Relaxed structures from a DFT study of the reaction SiH2Cl2(g) + H* → SiH2Cl* + HCl(g) (exchange with a surface group; the two bonds swap partners) at a surface Ge atom on H-covered Ge(110)

They can include metastable forms and reference structures, such as a clean host or a free molecule. Learned potentials proposed many of the starting structures, and made any amorphous part.

A slab (Cl2Ge60H26Si), relaxed in r2SCAN+rVV10 with the first 24 atoms held:
89
Lattice="12.0007 0 0 0 11.3144 0 0 0 27.5" pbc="T T F"
H 0 0.889 6
H 4 0.889 6
H 8.001 0.889 6
H 2 3.354 6
H 6 3.354 6
H 10.001 3.354 6
H 0 6.546 6
H 4 6.546 6
H 8.001 6.546 6
H 2 9.011 6
H 6 9.011 6
H 10.001 9.011 6
Ge 0 0 7.257
Ge 4 0 7.257
Ge 8.001 0 7.257
Ge 2 4.243 7.257
Ge 6 4.243 7.257
Ge 10.001 4.243 7.257
Ge 0 5.657 7.257
Ge 4 5.657 7.257
Ge 8.001 5.657 7.257
Ge 2 9.9 7.257
Ge 6 9.9 7.257
Ge 10.001 9.9 7.257
Ge -0.001 1.416 9.236
Ge 4 1.415 9.238
Ge 8.001 1.415 9.236
Ge 1.999 2.827 9.237
Ge 6.001 2.826 9.237
Ge 10 2.827 9.236
Ge 0 7.072 9.237
Ge 4 7.074 9.231
Ge 8 7.072 9.237
Ge 2 8.486 9.236
Ge 6 8.486 9.236
Ge 10 8.486 9.238
Ge -0.001 0.004 11.23
Ge 3.999 0.004 11.234
Ge 8 0.004 11.23
Ge 2 4.239 11.231
Ge 6 4.238 11.231
Ge 10 4.24 11.229
Ge -0.001 5.655 11.228
Ge 4 5.653 11.213
Ge 8 5.655 11.228
Ge 1.998 9.903 11.227
Ge 6 9.903 11.227
Ge 10 9.902 11.229
Ge 0.001 1.417 13.225
Ge 4 1.413 13.235
Ge 7.998 1.416 13.226
Ge 2.001 2.834 13.235
Ge 5.998 2.833 13.234
Ge 10 2.829 13.226
Ge 3.999 7.071 13.194
Ge 8 7.069 13.22
Ge 11.999 7.069 13.22
Ge 1.998 8.481 13.213
Ge 6 8.482 13.214
Ge 10 8.484 13.22
Ge 2.001 4.273 15.206
Ge 5.998 4.272 15.205
Ge 10 4.261 15.196
Ge 8.002 5.649 15.199
Ge 11.997 5.649 15.2
Ge 4 5.656 15.167
Ge 1.996 9.902 15.191
Ge 6.003 9.902 15.192
Ge 10 9.912 15.193
Ge 0.001 11.295 15.193
Ge 3.999 11.283 15.203
Ge 7.998 11.293 15.193
H 0.006 0.873 16.449
H 7.993 0.872 16.449
H 10 3.364 16.449
H 4 6.61 16.373
H 8.01 6.552 16.446
H 11.987 6.554 16.446
H 1.983 8.995 16.439
H 6.016 8.997 16.44
H 10 9.016 16.447
H 3.999 0.853 16.465
H 2.016 3.381 16.462
H 5.984 3.38 16.46
H 4.009 8.471 18.121
Cl 5.659 6.249 18.912
Cl 2.304 6.284 18.892
Si 3.993 7.409 19.141
H 3.989 7.94 20.515

A slab (Cl2Ge60H26Si), relaxed in r2SCAN+rVV10 with the first 24 atoms held:
89
Lattice="12.0007 0 0 0 11.3144 0 0 0 27.5" pbc="T T F"
H 0 0.889 6
H 4 0.889 6
H 8.001 0.889 6
H 2 3.354 6
H 6 3.354 6
H 10.001 3.354 6
H 0 6.546 6
H 4 6.546 6
H 8.001 6.546 6
H 2 9.011 6
H 6 9.011 6
H 10.001 9.011 6
Ge 0 0 7.257
Ge 4 0 7.257
Ge 8.001 0 7.257
Ge 2 4.243 7.257
Ge 6 4.243 7.257
Ge 10.001 4.243 7.257
Ge 0 5.657 7.257
Ge 4 5.657 7.257
Ge 8.001 5.657 7.257
Ge 2 9.9 7.257
Ge 6 9.9 7.257
Ge 10.001 9.9 7.257
Ge 0 1.416 9.235
Ge 4.001 1.415 9.238
Ge 8.001 1.416 9.236
Ge 2 2.827 9.236
Ge 6.001 2.827 9.238
Ge 10.001 2.827 9.235
Ge 0 7.073 9.237
Ge 4.001 7.074 9.232
Ge 8.001 7.073 9.236
Ge 2 8.485 9.236
Ge 6.001 8.485 9.236
Ge 10 8.485 9.237
Ge 0 0.002 11.226
Ge 4.002 0.003 11.232
Ge 8 0.004 11.229
Ge 2.001 4.24 11.228
Ge 6 4.241 11.232
Ge 10.001 4.241 11.227
Ge 0.001 5.656 11.228
Ge 4 5.656 11.217
Ge 8.001 5.656 11.226
Ge 2 9.903 11.226
Ge 6.002 9.901 11.227
Ge 10 9.901 11.228
Ge 0 1.412 13.221
Ge 4.003 1.409 13.234
Ge 7.999 1.416 13.225
Ge 2.001 2.823 13.222
Ge 5.999 2.833 13.234
Ge 10.002 2.826 13.22
Ge 0.001 7.072 13.22
Ge 3.999 7.078 13.199
Ge 8.003 7.073 13.215
Ge 1.998 8.489 13.217
Ge 6.003 8.486 13.218
Ge 10.002 8.487 13.221
Ge 1.998 4.258 15.19
Ge 6.001 4.277 15.204
Ge 10.003 4.256 15.19
Ge 0 5.644 15.194
Ge 3.991 5.65 15.165
Ge 8.011 5.649 15.19
Ge 1.998 9.908 15.196
Ge 6.005 9.905 15.196
Ge 10.002 9.915 15.194
Ge 0.002 11.297 15.193
Ge 4.002 11.286 15.206
Ge 8 11.296 15.194
H 0.003 0.881 16.444
H 7.997 0.877 16.448
H 2.013 3.371 16.449
H 10 3.363 16.445
H 0.002 6.537 16.448
H 3.958 6.585 16.391
H 8.034 6.556 16.435
H 1.986 9.004 16.442
H 6.018 8.999 16.442
H 10.002 9.018 16.447
H 4.003 0.867 16.459
H 5.989 3.39 16.465
H 6.077 6.55 17.971
H 4.052 5.439 18.809
Cl 3.998 8.317 18.886
Si 5.011 6.543 18.988
Cl 5.88 6.355 20.825

A slab (ClGe60H25Si), relaxed in r2SCAN+rVV10 with the first 24 atoms held:
87
Lattice="12.0007 0 0 0 11.3144 0 0 0 27.5" pbc="T T F"
H 0 0.889 6
H 4 0.889 6
H 8.001 0.889 6
H 2 3.354 6
H 6 3.354 6
H 10.001 3.354 6
H 0 6.546 6
H 4 6.546 6
H 8.001 6.546 6
H 2 9.011 6
H 6 9.011 6
H 10.001 9.011 6
Ge 0 0 7.257
Ge 4 0 7.257
Ge 8.001 0 7.257
Ge 2 4.243 7.257
Ge 6 4.243 7.257
Ge 10.001 4.243 7.257
Ge 0 5.657 7.257
Ge 4 5.657 7.257
Ge 8.001 5.657 7.257
Ge 2 9.9 7.257
Ge 6 9.9 7.257
Ge 10.001 9.9 7.257
Ge 0.002 1.416 9.234
Ge 4.001 1.414 9.238
Ge 8.001 1.417 9.233
Ge 2.003 2.828 9.236
Ge 5.999 2.828 9.235
Ge 10.002 2.827 9.234
Ge 0.003 7.072 9.235
Ge 4.001 7.072 9.24
Ge 8 7.073 9.235
Ge 2.002 8.483 9.234
Ge 6.001 8.483 9.234
Ge 10.003 8.482 9.234
Ge 0.001 0 11.223
Ge 2.004 4.242 11.228
Ge 5.997 4.241 11.227
Ge 10.001 4.249 11.219
Ge 0.004 5.658 11.225
Ge 4.001 5.662 11.24
Ge 7.998 5.657 11.225
Ge 2.001 9.896 11.226
Ge 6.001 9.899 11.223
Ge 10.003 9.896 11.224
Ge 3.999 11.312 11.23
Ge 8.004 11.312 11.22
Ge 3.997 1.399 13.233
Ge 8.007 1.419 13.204
Ge 11.997 1.428 13.205
Ge 2.004 2.829 13.219
Ge 5.999 2.813 13.21
Ge 9.999 2.84 13.209
Ge 0 7.067 13.22
Ge 4.001 7.081 13.241
Ge 8.003 7.068 13.22
Ge 1.994 8.488 13.224
Ge 6.007 8.486 13.217
Ge 10.002 8.484 13.218
Ge 8.006 0.002 15.176
Ge 11.985 0.009 15.175
Ge 5.997 4.243 15.175
Ge 2.003 4.254 15.195
Ge 10.004 4.26 15.187
Ge 0.004 5.643 15.196
Ge 4.005 5.647 15.221
Ge 7.996 5.634 15.189
Ge 1.968 9.928 15.188
Ge 6.019 9.923 15.181
Ge 9.997 9.924 15.182
Ge 3.995 11.279 15.213
H 8.004 0.897 16.43
H 11.984 0.899 16.432
H 2.006 3.353 16.442
H 5.995 3.356 16.437
H 10.005 3.36 16.437
H 7.99 6.531 16.442
H 11.996 6.547 16.441
H 1.894 9.037 16.44
H 6.088 9.019 16.428
H 9.996 9.038 16.442
H 3.999 0.866 16.462
Si 4.082 6.751 17.34
H 3.97 8.223 17.278
H 5.337 6.384 18.04
Cl 2.51 6.076 18.5
